Relaxed structures from a DFT study of interstitial O in amorphous In-Ga-Zn oxide (In:Ga:Zn = 10:1:1)

They can include metastable forms and reference structures, such as a clean host or a free molecule. Learned potentials proposed many of the starting structures, and made any amorphous part.

A periodic cell (Ga6In60O106Zn6), relaxed in r2SCAN:
178
Lattice="13.3438 0 0 0 13.3438 0 0 0 13.3438" pbc="T T T"
O 6.013 0.89 0.205
O 3.29 1.614 0.162
In 8.252 7.045 0.188
In 11.904 1.491 0.296
O 0.392 2.566 0.33
O 4.144 5.896 0.284
In 3.366 3.829 0.54
O 6.909 5.455 0.517
O 6.565 9.019 0.503
O 9.313 8.992 0.504
Ga 11.168 9.294 0.478
O 1.224 10.659 0.808
O 4.137 11.738 0.778
O 8.12 12.165 0.761
O 11.494 11.108 0.867
In 6.637 2.949 1.144
O 12.855 5.117 1.096
O 10.718 2.908 1.287
Ga 1.762 8.921 1.25
O 3.552 8.93 1.641
In 5.237 10.194 1.648
In 11.126 6.047 1.708
In 9.996 12.481 1.743
In 4.776 0.144 1.809
O 11.691 8.116 1.761
Zn 0.255 3.543 1.945
In 5.303 5.827 1.991
O 11.999 0.16 2.129
O 5.002 3.747 2.122
In 13.261 11.718 2.075
O 9.078 6.846 2.233
O 2.151 4.155 2.283
In 9.305 8.828 2.82
O 6.302 1.299 2.857
O 1.318 8.12 2.894
O 5.896 11.876 2.934
O 3.258 0.927 3.025
In 9.732 2.539 3.042
O 7.888 3.563 2.993
O 9.423 10.88 2.998
O 9.188 0.514 3.088
In 1.662 5.973 3.328
O 3.769 6.43 3.331
O 10.504 4.753 3.354
O 6.642 6.233 3.5
O 12.595 10.385 3.547
O 5.436 9.094 3.628
O 0.234 2.716 3.682
In 8.559 5.445 3.83
O 12.971 6.124 3.812
In 12.708 8.283 3.789
In 3.284 8.704 3.757
O 0.738 12.706 3.804
In 2.545 2.789 3.905
In 7.45 13.082 3.886
O 3.217 10.783 4.141
In 12.479 0.81 4.172
In 6.282 2.809 4.319
Ga 6.488 7.811 4.399
O 10.7 8.444 4.414
Zn 10.667 10.766 4.441
In 12.221 4.218 4.476
In 2.765 12.889 4.487
O 8.056 8.689 4.597
O 11.019 2.354 4.708
In 5.308 10.937 4.78
O 4.396 3.507 4.85
O 1.969 4.797 5.173
O 11.568 12.361 5.164
In 3.99 5.694 5.348
O 2.839 7.53 5.413
In 0.099 11.233 5.394
O 7.163 1.156 5.549
O 7.119 11.752 5.608
O 2.542 1.595 5.659
O 0.247 9.091 5.731
O 7.439 3.89 5.806
O 8.893 6.281 5.759
Ga 9.428 8.239 5.846
O 4.457 12.643 5.788
O 5.736 7.02 5.891
O 12.963 1.1 6.241
O 9.808 10.28 6.196
O 1.762 12.191 6.325
O 12.346 4.478 6.519
O 4.752 9.928 6.551
Zn 0.857 5.181 6.768
In 3.84 2.841 6.871
In 7.012 5.581 6.916
In 8.336 2.236 6.959
In 11.42 2.163 6.99
In 1.886 8.272 7.007
In 10.734 12.132 7.135
In 5.982 13.308 7.05
O 9.867 0.678 7.186
In 1.338 0.76 7.199
O 4.582 4.821 7.176
O 10.554 7.692 7.225
In 7.997 10.67 7.248
In 10.481 5.569 7.306
In 3.432 11.32 7.344
In 12.241 8.788 7.38
O 12.501 10.994 7.421
O 9.987 3.51 7.596
O 0.264 7.08 7.587
In 5.464 8.345 7.605
O 7.673 8.655 7.649
O 5.512 1.923 7.652
O 1.96 10.024 8.241
O 3.487 7.749 8.319
O 2.527 2.038 8.393
O 1.891 5.072 8.488
O 8.568 5.644 8.468
O 7.006 12.089 8.473
O 6.11 6.563 8.605
O 4.324 12.727 8.568
O 9.637 11.135 8.747
O 7.827 2.575 8.942
O 12.145 1.861 9.038
In 4.046 5.818 9.017
O 1.147 12.965 9.041
O 11.526 5.558 9.139
In 0.288 11.004 9.285
In 0.225 6.116 9.505
In 7.851 7.42 9.501
O 12.444 9.135 9.487
O 4.678 10.247 9.516
In 5.801 2.733 9.581
Ga 8.36 4.194 9.621
O 5.578 9.067 9.633
In 3.023 0.393 9.87
In 11.496 3.583 9.938
O 4.096 3.937 9.947
Zn 8.603 12.208 9.945
In 2.087 3.485 9.999
In 2.909 9.067 9.992
In 10.537 9.752 10.189
O 12.057 12.114 10.247
In 5.64 12.117 10.344
In 13.12 0.631 10.381
O 0.164 4.136 10.408
O 9.642 7.905 10.399
O 6.78 4.372 10.521
O 1.639 7.406 10.496
O 4.904 1.188 10.642
O 9.715 4.427 10.813
O 7.448 13.283 10.933
O 1.634 1.609 10.956
Zn 10.688 6.364 10.958
O 4.436 6.664 11.001
O 1.334 10.264 11.043
O 3.641 12.323 11.288
O 12.564 6.492 11.503
O 9.555 11.083 11.52
O 7.171 7.248 11.625
In 0.121 8.481 11.581
O 6.498 10.638 11.597
In 5.635 8.714 11.821
O 11.605 3.019 12.022
In 5.769 5.357 12.022
O 3.606 9.104 12.048
O 11.763 9.533 12.109
In 11.46 11.937 12.228
O 2.084 4.649 12.31
In 2.757 6.732 12.292
Ga 4.776 1.609 12.396
O 13.147 0.085 12.49
In 13.293 4.519 12.498
In 2.789 11.031 12.632
O 5.184 3.398 12.72
In 8.055 0.464 12.815
Zn 1.524 1.242 12.88
In 9.797 3.775 12.882
In 8.037 10.476 12.943
O 10.282 0.193 13.086
O 8.198 2.524 13.2
O 10.025 5.863 13.155
O 1.236 7.809 13.269

A periodic cell (Ga6In60O106Zn6), relaxed in HSE06:
178
Lattice="13.3438 0 0 0 13.3438 0 0 0 13.3438" pbc="T T T"
O 3.273 1.666 0.148
O 5.994 0.909 0.225
In 8.28 7.045 0.161
In 11.89 1.492 0.298
O 0.361 2.562 0.339
O 4.152 5.917 0.305
O 6.907 5.517 0.509
O 9.304 8.99 0.478
O 6.545 9.103 0.489
Ga 11.16 9.305 0.466
In 3.381 3.857 0.554
O 8.126 12.177 0.74
O 1.249 10.679 0.824
O 11.502 11.118 0.843
O 4.151 11.748 0.776
O 12.835 5.111 1.095
In 6.627 2.922 1.168
O 10.679 2.875 1.284
Ga 1.777 8.936 1.261
In 11.13 6.055 1.693
O 3.561 8.951 1.667
In 5.231 10.215 1.673
In 9.99 12.485 1.735
In 4.784 0.138 1.825
O 11.676 8.124 1.751
Zn 0.282 3.553 1.943
In 5.314 5.837 1.998
O 11.997 0.146 2.137
O 5.024 3.769 2.12
In 13.255 11.714 2.082
O 9.094 6.855 2.213
O 2.17 4.153 2.305
In 9.333 8.818 2.805
O 6.293 1.317 2.882
O 1.336 8.117 2.897
O 3.266 0.909 3.032
In 9.728 2.518 3.047
O 7.9 3.56 3.029
O 9.476 10.854 2.959
O 5.892 11.892 2.956
O 9.162 0.498 3.087
O 10.515 4.763 3.334
In 1.68 5.97 3.346
O 3.782 6.428 3.351
O 6.667 6.253 3.48
O 12.624 10.377 3.549
O 5.448 9.104 3.649
O 0.236 2.728 3.685
In 8.577 5.46 3.794
O 12.994 6.125 3.804
In 12.729 8.277 3.781
In 3.296 8.706 3.767
O 0.737 12.702 3.809
In 2.552 2.776 3.906
In 7.43 13.105 3.914
O 3.241 10.785 4.136
In 12.495 0.811 4.175
In 6.286 2.821 4.345
Ga 6.502 7.814 4.401
O 10.727 8.454 4.393
Zn 10.677 10.766 4.437
In 12.213 4.219 4.462
In 2.767 12.871 4.484
O 8.087 8.664 4.578
O 11.03 2.34 4.683
O 4.394 3.496 4.849
In 5.307 10.938 4.8
O 1.975 4.817 5.178
O 11.585 12.35 5.181
In 3.983 5.698 5.362
O 2.863 7.555 5.428
In 0.097 11.221 5.4
O 7.152 1.157 5.576
O 2.544 1.587 5.649
O 7.114 11.747 5.609
O 8.906 6.265 5.735
O 0.244 9.085 5.74
Ga 9.47 8.227 5.807
O 4.45 12.631 5.808
O 7.389 3.879 5.856
O 5.754 7.013 5.889
O 12.973 1.136 6.241
O 9.79 10.275 6.19
O 1.764 12.173 6.317
O 12.328 4.526 6.482
O 4.747 9.925 6.567
Zn 0.838 5.191 6.758
In 3.837 2.833 6.859
In 7.059 5.611 6.901
In 11.397 2.122 6.998
In 8.325 2.238 6.972
In 1.889 8.268 7.014
In 10.725 12.101 7.135
In 5.967 13.305 7.065
In 1.342 0.736 7.177
O 9.864 0.65 7.186
O 4.508 4.816 7.177
O 10.58 7.671 7.185
In 10.496 5.551 7.304
In 7.99 10.664 7.253
In 12.252 8.776 7.392
O 12.496 10.98 7.423
In 3.429 11.31 7.351
O 9.98 3.496 7.519
O 0.276 7.099 7.619
In 5.446 8.33 7.61
O 5.477 1.904 7.671
O 7.629 8.676 7.692
O 1.965 10.014 8.242
O 3.477 7.729 8.329
O 2.518 2.009 8.363
O 1.849 5.058 8.486
O 8.58 5.648 8.472
O 6.999 12.09 8.463
O 6.115 6.545 8.584
O 4.318 12.705 8.581
O 9.63 11.119 8.748
O 7.802 2.599 8.935
In 4.051 5.807 9.023
O 1.149 12.952 9.026
O 12.119 1.865 9.057
O 11.542 5.52 9.133
In 0.291 10.99 9.285
In 0.234 6.107 9.519
In 7.838 7.428 9.496
O 12.432 9.145 9.484
O 4.665 10.221 9.528
In 5.779 2.74 9.58
Ga 8.336 4.207 9.632
O 5.521 9.049 9.641
In 3.027 0.38 9.87
In 2.061 3.45 9.92
O 4.057 3.919 9.921
In 11.513 3.578 9.977
In 2.903 9.051 9.999
Zn 8.587 12.183 9.96
In 10.539 9.748 10.198
In 5.636 12.098 10.336
O 12.075 12.101 10.252
In 13.121 0.612 10.356
O 0.182 4.128 10.438
O 9.642 7.902 10.366
O 6.753 4.379 10.521
O 1.639 7.401 10.512
O 4.882 1.213 10.656
O 9.707 4.404 10.806
O 1.628 1.597 10.919
Zn 10.695 6.362 10.915
O 7.433 13.272 10.947
O 4.421 6.626 11.008
O 1.343 10.252 11.036
O 3.652 12.317 11.289
O 12.566 6.493 11.487
O 6.573 10.62 11.516
O 9.576 11.082 11.523
O 7.17 7.279 11.616
In 0.13 8.478 11.588
In 5.652 8.748 11.825
O 11.596 3.049 12.046
In 5.772 5.37 12.038
O 3.631 9.118 12.041
O 11.769 9.512 12.104
In 11.454 11.96 12.222
In 2.759 6.721 12.304
Ga 4.766 1.64 12.406
O 2.065 4.682 12.394
O 13.112 0.117 12.459
In 13.296 4.525 12.513
In 2.81 11.027 12.632
O 5.193 3.42 12.738
In 8.04 0.476 12.813
Zn 1.511 1.298 12.848
In 9.786 3.769 12.887
In 8.039 10.492 12.938
O 10.273 0.198 13.089
O 8.181 2.529 13.214
O 10.019 5.843 13.159
O 1.264 7.841 13.264

A periodic cell (Ga6In60O106Zn6, charge -1, net moment 1 μB), relaxed in r2SCAN:
178
Lattice="13.3438 0 0 0 13.3438 0 0 0 13.3438" pbc="T T T"
O 6.039 0.958 0.198
O 3.353 1.66 0.21
In 8.377 6.982 0.175
In 11.963 1.489 0.328
O 0.452 2.592 0.3
O 4.199 5.975 0.345
O 6.437 9.259 0.348
O 9.276 8.963 0.503
Ga 11.145 9.292 0.478
In 3.39 3.913 0.615
O 6.947 5.496 0.568
O 8.114 12.152 0.698
O 1.224 10.656 0.829
O 4.035 11.851 0.759
O 11.486 11.104 0.858
O 12.851 5.128 1.038
In 6.697 3.032 1.148
O 10.78 2.918 1.301
Ga 1.771 8.933 1.3
In 5.187 10.32 1.61
O 3.571 8.967 1.671
In 9.972 12.484 1.708
In 4.713 0.265 1.764
O 11.641 8.152 1.804
Zn 0.268 3.61 1.901
In 11.207 6.033 1.851
In 5.354 5.944 2.046
O 11.971 0.122 2.126
In 13.246 11.711 2.075
O 5.11 3.865 2.237
O 2.164 4.242 2.317
O 9.106 6.816 2.292
O 6.226 1.416 2.83
In 9.331 8.81 2.839
O 5.885 11.974 2.869
O 9.178 0.587 3.005
O 3.2 1.015 3.007
O 7.928 3.598 2.992
O 1.371 8.167 2.987
O 9.447 10.864 2.962
In 9.8 2.603 3.074
O 0.135 2.544 3.476
O 10.545 4.716 3.471
In 1.643 5.983 3.541
O 3.816 6.561 3.474
O 6.646 6.28 3.617
O 5.483 9.151 3.635
O 12.574 10.409 3.562
O 12.872 6.172 3.665
In 12.7 8.315 3.804
In 3.34 8.698 3.768
O 3.334 10.975 3.758
O 0.726 12.69 3.811
In 7.417 13.278 3.832
In 2.353 2.777 3.929
In 8.58 5.441 3.928
In 12.437 0.766 4.173
In 6.18 2.991 4.24
In 12.405 4.168 4.545
Ga 6.506 7.881 4.495
O 10.7 8.484 4.455
Zn 10.618 10.805 4.459
In 2.744 12.982 4.477
O 8.068 8.76 4.662
In 5.484 10.979 4.735
O 11.039 2.333 4.764
O 4.244 3.629 4.876
O 1.344 4.37 5.002
O 11.543 12.362 5.221
In 4.143 5.737 5.439
In 0.074 11.224 5.419
O 7.067 1.336 5.5
O 7.23 11.972 5.505
O 2.281 6.696 5.591
O 2.58 1.549 5.674
O 7.39 4.051 5.747
O 0.173 9.072 5.733
O 3.154 9.557 5.661
O 4.466 12.587 5.692
O 8.887 6.368 5.825
Ga 9.475 8.291 5.888
O 5.698 7.169 6.002
O 13.014 1.178 6.222
O 9.714 10.313 6.211
O 1.771 12.177 6.283
O 12.323 4.677 6.538
Zn 0.935 5.341 6.708
O 5.554 10.26 6.754
In 8.309 2.317 6.89
In 3.839 2.843 6.868
In 1.928 8.305 6.871
In 11.38 2.086 7.002
In 7.03 5.692 6.994
In 5.972 13.305 6.999
In 3.486 11.163 7.131
In 1.352 0.727 7.21
O 9.809 0.664 7.179
O 4.709 4.798 7.241
In 7.838 10.663 7.177
In 10.66 12.089 7.187
In 10.525 5.593 7.321
O 10.555 7.74 7.304
O 12.491 10.997 7.444
O 9.986 3.512 7.535
In 12.281 8.78 7.454
O 5.452 1.868 7.678
O 0.321 7.173 7.694
In 5.496 8.502 7.84
O 7.687 8.703 7.907
O 3.518 7.735 8.2
O 2.012 10.039 8.271
O 2.579 2.001 8.39
O 7.069 12.167 8.434
O 1.952 5.053 8.458
O 8.592 5.654 8.517
O 4.348 12.532 8.481
O 6.124 6.65 8.719
O 9.644 11.097 8.794
O 7.784 2.64 8.873
O 12.169 1.838 9.041
In 4.045 5.862 9.018
O 1.198 12.967 9.046
O 11.565 5.546 9.177
In 0.329 11.014 9.283
In 0.301 6.097 9.508
O 12.48 9.167 9.546
In 5.783 2.772 9.558
In 7.948 7.423 9.601
O 4.936 9.635 9.622
Ga 8.373 4.191 9.654
In 3.134 0.281 9.837
In 11.553 3.571 9.941
In 2.152 3.432 9.963
O 4.123 4.016 9.996
In 2.936 9.089 9.97
Zn 8.588 12.128 9.994
In 5.679 11.723 10.114
In 10.557 9.743 10.222
O 12.131 12.148 10.269
In 13.193 0.644 10.405
O 0.248 4.098 10.398
O 1.713 7.417 10.516
O 9.724 7.876 10.529
O 6.811 4.339 10.59
O 4.826 1.297 10.651
O 9.752 4.387 10.822
O 1.746 1.545 10.958
Zn 10.78 6.331 10.994
O 4.497 6.753 11.019
O 7.358 13.112 10.994
O 1.353 10.281 11.064
O 6.947 10.288 11.115
O 3.789 12.094 11.142
O 12.663 6.468 11.493
In 0.16 8.481 11.59
O 9.658 11.102 11.569
O 7.194 7.222 11.674
In 5.62 8.725 11.665
O 11.67 2.997 12.012
In 5.809 5.409 12.048
O 3.605 9.106 12.107
O 11.794 9.491 12.137
In 11.511 11.964 12.24
In 2.81 6.81 12.339
Ga 4.814 1.702 12.396
O 2.15 4.719 12.365
O 13.213 0.089 12.53
In 0.022 4.528 12.479
In 2.769 11.026 12.609
In 8.049 0.48 12.785
O 5.2 3.482 12.809
Zn 1.594 1.272 12.893
In 9.879 3.753 12.894
In 8.049 10.466 12.866
O 10.308 0.227 13.08
O 8.232 2.547 13.179
O 10.123 5.834 13.195
O 1.244 7.827 13.316

A periodic cell (Ga6In60O106Zn6, charge -1, net moment 1 μB), relaxed in HSE06:
178
Lattice="13.3438 0 0 0 13.3438 0 0 0 13.3438" pbc="T T T"
O 6.024 0.976 0.209
O 3.342 1.705 0.204
In 8.396 6.992 0.161
In 11.953 1.497 0.328
O 0.428 2.594 0.306
O 6.435 9.297 0.35
O 4.21 5.995 0.367
O 9.272 8.964 0.491
Ga 11.142 9.305 0.473
In 3.402 3.943 0.628
O 6.951 5.551 0.557
O 8.127 12.166 0.684
O 1.248 10.68 0.846
O 11.496 11.116 0.835
O 4.046 11.859 0.757
O 12.83 5.118 1.04
In 6.693 3.007 1.164
O 10.743 2.889 1.297
Ga 1.787 8.954 1.317
In 5.192 10.336 1.612
O 3.58 9 1.708
In 9.971 12.493 1.707
In 4.712 0.266 1.771
In 11.217 6.043 1.848
O 11.632 8.162 1.803
Zn 0.298 3.618 1.901
O 11.971 0.115 2.132
In 5.37 5.947 2.051
In 13.244 11.713 2.081
O 5.145 3.88 2.243
O 2.183 4.246 2.333
O 9.138 6.821 2.282
O 6.221 1.421 2.845
In 9.358 8.805 2.829
O 9.49 10.848 2.934
O 5.876 11.979 2.883
O 9.158 0.577 3.011
O 3.209 1.014 3.015
O 7.943 3.594 3.016
O 1.391 8.162 2.991
In 9.805 2.589 3.08
O 0.133 2.56 3.487
O 10.557 4.714 3.457
O 3.833 6.556 3.495
In 1.653 5.981 3.561
O 6.681 6.308 3.583
O 12.616 10.402 3.56
O 12.89 6.18 3.655
O 5.483 9.164 3.663
In 12.72 8.315 3.804
In 3.352 8.682 3.788
O 3.31 10.991 3.755
O 0.724 12.698 3.814
In 2.353 2.783 3.935
In 8.6 5.453 3.897
In 7.403 13.294 3.853
In 12.45 0.767 4.177
In 6.185 3 4.245
O 10.723 8.518 4.447
In 12.399 4.168 4.543
Ga 6.514 7.881 4.493
Zn 10.625 10.797 4.458
In 2.735 13 4.485
O 8.091 8.735 4.639
In 5.486 10.983 4.745
O 11.047 2.312 4.75
O 4.252 3.616 4.874
O 1.358 4.371 4.998
O 11.557 12.342 5.235
In 0.074 11.209 5.423
O 7.059 1.339 5.516
In 4.134 5.724 5.453
O 7.211 11.979 5.513
O 2.286 6.696 5.598
O 2.568 1.546 5.667
O 0.167 9.064 5.742
O 3.134 9.556 5.657
O 4.453 12.57 5.697
O 7.346 4.048 5.772
O 8.897 6.355 5.804
Ga 9.498 8.283 5.863
O 5.711 7.144 5.991
O 13.008 1.188 6.236
O 9.677 10.309 6.213
O 1.764 12.171 6.274
O 12.324 4.756 6.495
Zn 0.927 5.357 6.702
O 5.548 10.235 6.75
In 8.292 2.331 6.883
In 3.842 2.822 6.853
In 1.94 8.303 6.873
In 11.346 2.019 7.017
In 7.065 5.71 6.977
In 5.955 13.289 7.008
In 3.474 11.146 7.119
O 9.795 0.619 7.191
In 1.344 0.708 7.198
O 4.638 4.778 7.242
In 7.817 10.65 7.185
In 10.651 12.048 7.188
In 10.538 5.579 7.322
O 10.577 7.723 7.268
O 9.987 3.494 7.443
O 12.489 10.979 7.449
In 12.293 8.765 7.467
O 5.423 1.837 7.694
O 0.343 7.196 7.731
In 5.487 8.485 7.843
O 7.658 8.708 7.936
O 3.523 7.717 8.208
O 2.027 10.03 8.28
O 2.571 1.975 8.36
O 7.046 12.145 8.434
O 1.92 5.05 8.462
O 8.603 5.648 8.515
O 4.332 12.505 8.479
O 6.131 6.623 8.692
O 7.756 2.672 8.848
O 9.647 11.081 8.805
In 4.049 5.848 9.023
O 1.198 12.954 9.035
O 12.144 1.837 9.066
O 11.582 5.509 9.175
In 0.336 10.998 9.285
In 0.314 6.094 9.521
O 12.476 9.174 9.548
In 5.762 2.774 9.553
In 7.945 7.416 9.591
O 4.94 9.607 9.633
Ga 8.352 4.198 9.663
In 3.139 0.269 9.83
In 2.129 3.403 9.89
In 11.575 3.567 9.982
O 4.088 3.997 9.974
In 2.942 9.075 9.975
Zn 8.584 12.117 9.998
In 5.667 11.702 10.107
In 10.566 9.738 10.236
O 12.149 12.127 10.282
In 13.194 0.621 10.386
O 0.269 4.094 10.428
O 1.724 7.418 10.535
O 9.73 7.87 10.487
O 6.786 4.34 10.589
O 4.808 1.319 10.663
O 9.744 4.354 10.813
O 1.74 1.534 10.922
Zn 10.79 6.333 10.972
O 4.5 6.731 11.031
O 7.372 13.127 10.993
O 1.371 10.271 11.062
O 6.928 10.32 11.138
O 3.795 12.095 11.137
O 12.673 6.47 11.48
In 0.176 8.482 11.6
O 9.667 11.088 11.577
O 7.2 7.25 11.656
In 5.632 8.738 11.673
O 11.665 3.037 12.039
In 5.823 5.422 12.061
O 3.629 9.112 12.109
O 11.799 9.457 12.138
In 11.495 11.991 12.237
Ga 4.804 1.733 12.404
O 2.135 4.763 12.446
In 2.821 6.813 12.354
O 13.177 0.124 12.5
In 0.028 4.544 12.494
In 2.793 11.02 12.606
In 8.038 0.49 12.781
O 5.207 3.505 12.828
Zn 1.587 1.329 12.858
In 9.868 3.755 12.9
In 8.049 10.48 12.87
O 10.302 0.235 13.084
O 8.22 2.551 13.191
O 10.113 5.826 13.189
O 1.275 7.864 13.317

A periodic cell (Ga6In60O106Zn6, charge -2), relaxed in r2SCAN:
178
Lattice="13.3438 0 0 0 13.3438 0 0 0 13.3438" pbc="T T T"
O 6.045 0.988 0.186
O 3.342 1.701 0.189
In 8.377 6.986 0.192
In 11.977 1.497 0.33
O 0.459 2.601 0.292
O 4.191 5.99 0.366
O 6.363 9.357 0.363
O 9.243 8.976 0.52
Ga 11.115 9.297 0.482
In 3.389 3.929 0.627
O 6.934 5.521 0.595
O 4.069 11.916 0.644
O 8.143 12.196 0.688
O 1.235 10.644 0.838
O 11.482 11.107 0.846
O 12.841 5.127 1.04
In 6.694 3.067 1.158
O 10.787 2.92 1.307
Ga 1.766 8.91 1.313
O 3.565 8.894 1.647
In 5.061 10.385 1.668
In 9.981 12.499 1.706
In 4.756 0.263 1.759
O 11.632 8.16 1.805
Zn 0.29 3.624 1.898
In 11.213 6.043 1.863
O 11.978 0.112 2.117
In 5.31 5.995 2.084
In 13.244 11.693 2.067
O 5.111 3.907 2.252
O 2.172 4.253 2.336
O 9.108 6.824 2.306
O 6.25 1.471 2.813
O 6.007 12.042 2.814
In 9.314 8.82 2.857
O 9.215 0.606 3.016
O 3.22 1.001 2.977
O 7.947 3.622 2.999
O 1.369 8.199 3.026
O 9.454 10.872 2.958
In 9.814 2.623 3.083
O 0.138 2.503 3.432
O 10.558 4.727 3.483
O 3.8 6.622 3.54
In 1.668 5.995 3.592
O 6.644 6.285 3.633
O 5.516 9.148 3.619
O 12.554 10.405 3.564
O 3.57 11.027 3.552
O 12.89 6.173 3.671
In 12.695 8.312 3.815
In 3.322 8.872 3.793
O 0.736 12.662 3.79
In 7.441 13.319 3.825
In 2.35 2.734 3.916
In 8.584 5.455 3.935
In 12.45 0.753 4.167
In 6.18 3.024 4.238
In 2.797 12.854 4.362
In 12.428 4.152 4.536
Ga 6.493 7.889 4.51
O 10.694 8.472 4.461
Zn 10.611 10.813 4.464
O 8.071 8.75 4.686
In 5.509 11.018 4.67
O 11.062 2.335 4.763
O 4.237 3.643 4.877
O 1.299 4.3 4.982
O 11.545 12.365 5.224
In 0.062 11.206 5.418
O 7.065 1.357 5.494
In 4.145 5.75 5.471
O 7.25 12 5.497
O 2.626 1.502 5.636
O 2.23 6.569 5.681
O 0.165 9.057 5.742
O 4.472 12.577 5.687
O 7.39 4.056 5.758
O 8.901 6.357 5.838
O 3.21 9.393 5.793
Ga 9.477 8.283 5.902
O 5.715 7.154 6.023
O 13.031 1.168 6.219
O 9.716 10.315 6.216
O 1.794 12.118 6.222
O 12.319 4.638 6.546
Zn 0.932 5.275 6.717
O 5.614 10.243 6.706
In 3.855 2.814 6.841
In 8.307 2.315 6.897
In 1.919 8.238 6.91
In 11.399 2.099 6.995
In 7.036 5.69 7.012
In 5.968 13.286 6.985
In 1.399 0.671 7.14
In 3.496 11.099 7.08
O 9.82 0.672 7.173
In 7.818 10.652 7.151
In 10.653 12.091 7.195
O 4.72 4.776 7.262
In 10.528 5.584 7.325
O 10.556 7.733 7.314
O 12.486 10.998 7.445
O 9.981 3.507 7.532
In 12.277 8.783 7.466
O 5.458 1.847 7.684
O 0.286 7.162 7.722
In 5.475 8.498 7.82
O 7.687 8.695 7.909
O 3.516 7.698 8.253
O 2.001 10.027 8.291
O 2.583 1.976 8.355
O 7.068 12.156 8.431
O 4.337 12.496 8.44
O 1.938 5.033 8.465
O 8.593 5.66 8.533
O 6.122 6.652 8.73
O 9.645 11.095 8.804
O 7.779 2.65 8.881
O 12.145 1.837 9.047
In 4.064 5.841 9.047
O 1.191 12.96 9.005
O 11.559 5.532 9.184
In 0.332 11.006 9.283
In 0.3 6.085 9.521
In 5.774 2.765 9.558
In 7.929 7.439 9.612
O 12.464 9.172 9.556
O 4.94 9.623 9.611
Ga 8.358 4.202 9.67
In 3.137 0.262 9.797
In 2.136 3.402 9.918
In 11.543 3.566 9.955
O 4.105 3.99 10.008
In 2.934 9.085 9.973
Zn 8.572 12.112 10
In 5.666 11.699 10.085
In 10.542 9.742 10.236
O 12.13 12.145 10.265
In 13.198 0.635 10.378
O 0.246 4.083 10.406
O 1.699 7.416 10.53
O 9.711 7.872 10.535
O 6.788 4.351 10.592
O 4.815 1.288 10.651
O 9.74 4.39 10.836
O 1.747 1.526 10.929
Zn 10.771 6.331 10.987
O 4.496 6.746 11.042
O 7.36 13.125 10.989
O 1.328 10.281 11.081
O 6.952 10.293 11.106
O 3.761 12.051 11.074
O 12.65 6.46 11.495
In 0.148 8.479 11.599
O 9.645 11.1 11.587
O 7.185 7.244 11.699
In 5.612 8.751 11.702
O 11.667 3.011 12.022
In 5.812 5.426 12.074
O 3.584 9.104 12.095
O 11.77 9.469 12.142
In 11.497 11.98 12.233
Ga 4.808 1.723 12.391
O 2.142 4.743 12.393
In 2.804 6.822 12.355
O 13.217 0.098 12.514
In 0.024 4.535 12.482
In 2.756 11.034 12.594
In 8.051 0.512 12.772
O 5.204 3.501 12.818
Zn 1.595 1.284 12.87
In 9.886 3.766 12.911
In 8.005 10.497 12.893
O 10.32 0.254 13.066
O 8.23 2.575 13.186
O 10.12 5.843 13.211
O 1.217 7.816 13.327
